Relaxed structures: R-3m RbSmO2(0001) on Pnma GeS(100)

6 cells of RbSmO2(0001) on 4 of GeS(100), with [11-20] along [010]; the film is strained by +0.8% and −5.0% in the plane and +1.0% along its normal. The learned potential PET-MAD placed the film on the substrate, for up to three pairs of terminations. DFT then relaxed up to 6 Å on each side of the interface, with the rest of the substrate held and the rest of the film rigid, and the same atoms of each slab alone.

The interface (40 Ge, 36 O, 18 Rb, 40 S and 18 Sm atoms), relaxed in r2SCAN+rVV10:
152
Lattice="3.6021 0 0 0 17.6372 0 0 0 60.48" pbc="T T F"
Ge 2.701 2.646 7.117
Ge 2.701 7.055 7.117
Ge 2.701 11.464 7.117
Ge 2.701 15.874 7.117
S 0.903 4.247 7.427
S 0.903 8.656 7.427
S 0.903 13.065 7.427
S 0.903 17.475 7.427
S 2.705 2.056 9.458
S 2.705 6.465 9.458
S 2.705 10.875 9.458
S 2.705 15.284 9.458
Ge 0.904 0.457 9.76
Ge 0.904 4.867 9.76
Ge 0.904 9.276 9.76
Ge 0.904 13.685 9.76
Ge 2.702 3.83 12.481
Ge 2.702 8.239 12.481
Ge 2.702 12.649 12.481
Ge 2.702 17.058 12.481
S 0.9 2.235 12.777
S 0.9 6.644 12.777
S 0.9 11.054 12.777
S 0.9 15.463 12.777
S 2.702 0.03 14.846
S 2.702 4.44 14.846
S 2.702 8.849 14.846
S 2.702 13.258 14.846
Ge 0.9 1.626 15.142
Ge 0.9 6.035 15.142
Ge 0.9 10.444 15.142
Ge 0.9 14.854 15.142
Ge 2.702 2.784 17.741
Ge 2.702 7.193 17.741
Ge 2.702 11.602 17.741
Ge 2.702 16.012 17.741
S 0.9 4.379 18.036
S 0.9 8.788 18.036
S 0.9 13.197 18.036
S 0.9 17.607 18.036
S 2.702 2.174 20.106
S 2.702 6.584 20.106
S 2.702 10.993 20.106
S 2.702 15.402 20.106
Ge 0.9 0.579 20.401
Ge 0.9 4.988 20.401
Ge 0.9 9.398 20.401
Ge 0.9 13.807 20.401
Ge 2.702 3.83 23
Ge 2.702 8.239 23
Ge 2.702 12.649 23
Ge 2.702 17.058 23
S 0.9 2.235 23.295
S 0.9 6.644 23.295
S 0.9 11.054 23.295
S 0.9 15.463 23.295
S 2.702 0.03 25.365
S 2.702 4.44 25.365
S 2.702 8.849 25.365
S 2.702 13.258 25.365
Ge 0.9 1.626 25.661
Ge 0.9 6.035 25.661
Ge 0.9 10.444 25.661
Ge 0.9 14.854 25.661
Ge 2.705 11.461 28.314
Ge 2.704 15.899 28.318
Ge 2.703 2.668 28.405
Ge 2.706 7.028 28.416
S 0.904 13.068 28.606
S 0.902 4.266 28.742
S 0.905 8.644 28.674
S 0.903 17.492 28.657
S 2.706 10.874 30.697
S 2.705 15.233 30.678
S 2.703 1.984 30.755
S 2.704 6.449 30.808
Ge 0.905 13.631 30.928
Ge 0.903 0.377 31.008
Ge 0.905 9.29 30.973
Ge 0.903 4.853 31.079
Rb 2.751 2.702 34.264
Rb 2.745 8.519 34.27
Rb 2.746 14.441 34.278
O 0.949 1.647 36.084
O 0.948 7.514 36.096
O 0.948 13.403 36.093
O 2.75 4.428 36.245
O 2.749 10.299 36.239
O 2.75 16.18 36.246
Sm 2.75 0.598 37.229
Sm 2.749 6.474 37.247
Sm 2.749 12.352 37.236
Sm 0.948 3.543 37.423
Sm 0.948 9.423 37.417
Sm 0.948 15.302 37.428
O 0.948 5.574 38.518
O 0.948 11.455 38.51
O 0.949 17.339 38.508
O 2.75 2.536 38.591
O 2.749 8.418 38.594
O 2.75 14.294 38.596
Rb 0.949 1.637 40.622
Rb 2.75 4.577 40.622
Rb 0.949 7.516 40.622
Rb 2.75 10.456 40.622
Rb 0.949 13.395 40.622
Rb 2.75 16.335 40.622
O 2.749 0.655 42.707
O 0.948 3.594 42.707
O 2.749 6.534 42.707
O 0.948 9.473 42.707
O 2.749 12.413 42.707
O 0.948 15.352 42.707
Sm 2.749 2.617 43.907
Sm 0.948 5.557 43.907
Sm 2.749 8.496 43.907
Sm 0.948 11.436 43.907
Sm 2.749 14.376 43.907
Sm 0.948 17.315 43.907
O 0.949 1.641 45.108
O 2.75 4.58 45.108
O 0.949 7.52 45.108
O 2.75 10.46 45.108
O 0.949 13.399 45.108
O 2.75 16.339 45.108
Rb 2.75 0.657 47.191
Rb 0.949 3.597 47.191
Rb 2.75 6.537 47.191
Rb 0.949 9.476 47.191
Rb 2.75 12.416 47.191
Rb 0.949 15.355 47.191
O 2.745 2.687 49.239
O 2.745 8.566 49.239
O 2.745 14.445 49.239
O 0.945 5.553 49.288
O 0.945 11.432 49.288
O 0.945 17.311 49.288
Sm 0.942 1.668 50.364
Sm 0.942 7.547 50.364
Sm 0.942 13.426 50.364
Sm 2.742 4.63 50.48
Sm 2.742 10.51 50.48
Sm 2.742 16.389 50.48
O 2.747 0.772 51.472
O 2.747 6.651 51.472
O 2.747 12.53 51.472
O 0.946 3.592 51.584
O 0.946 9.471 51.584
O 0.946 15.35 51.584
Rb 2.748 2.582 53.416
Rb 2.748 8.461 53.416
Rb 2.748 14.34 53.416

The strained slab of R-3m RbSmO2(0001) alone (36 O, 18 Rb and 18 Sm atoms), relaxed in r2SCAN+rVV10:
72
Lattice="3.6021 0 0 0 17.6372 0 0 0 33.6" pbc="T T F"
Rb 2.753 2.68 7.227
Rb 2.753 8.559 7.227
Rb 2.754 14.439 7.227
O 0.952 1.644 8.953
O 0.952 7.522 8.953
O 0.953 13.401 8.953
O 2.754 4.421 9.12
O 2.754 10.3 9.12
O 2.754 16.179 9.12
Sm 2.754 0.594 10.131
Sm 2.754 6.472 10.131
Sm 2.753 12.352 10.131
Sm 0.952 3.546 10.328
Sm 0.953 9.425 10.328
Sm 0.953 15.305 10.328
O 0.953 5.585 11.388
O 0.953 11.464 11.388
O 0.953 17.343 11.388
O 2.754 2.542 11.478
O 2.754 8.421 11.478
O 2.754 14.3 11.478
Rb 0.954 1.64 13.517
Rb 2.755 4.58 13.517
Rb 0.954 7.519 13.517
Rb 2.755 10.459 13.517
Rb 0.954 13.399 13.517
Rb 2.755 16.338 13.517
O 2.754 0.658 15.601
O 0.953 3.597 15.601
O 2.754 6.537 15.601
O 0.953 9.476 15.601
O 2.754 12.416 15.601
O 0.953 15.356 15.601
Sm 2.754 2.62 16.802
Sm 0.953 5.56 16.802
Sm 2.754 8.499 16.802
Sm 0.953 11.439 16.802
Sm 2.754 14.379 16.802
Sm 0.953 17.318 16.802
O 0.954 1.644 18.002
O 2.755 4.583 18.002
O 0.954 7.523 18.002
O 2.755 10.463 18.002
O 0.954 13.402 18.002
O 2.755 16.342 18.002
Rb 2.755 0.66 20.086
Rb 0.954 3.6 20.086
Rb 2.755 6.54 20.086
Rb 0.954 9.479 20.086
Rb 2.755 12.419 20.086
Rb 0.954 15.358 20.086
O 2.75 2.69 22.134
O 2.75 8.569 22.134
O 2.75 14.448 22.134
O 0.95 5.556 22.183
O 0.95 11.435 22.183
O 0.95 17.314 22.183
Sm 0.947 1.671 23.258
Sm 0.947 7.55 23.258
Sm 0.947 13.429 23.258
Sm 2.747 4.634 23.374
Sm 2.747 10.513 23.374
Sm 2.747 16.392 23.374
O 2.752 0.775 24.366
O 2.752 6.654 24.366
O 2.752 12.533 24.366
O 0.952 3.595 24.479
O 0.952 9.474 24.479
O 0.952 15.353 24.479
Rb 2.754 2.585 26.311
Rb 2.754 8.464 26.311
Rb 2.754 14.343 26.311
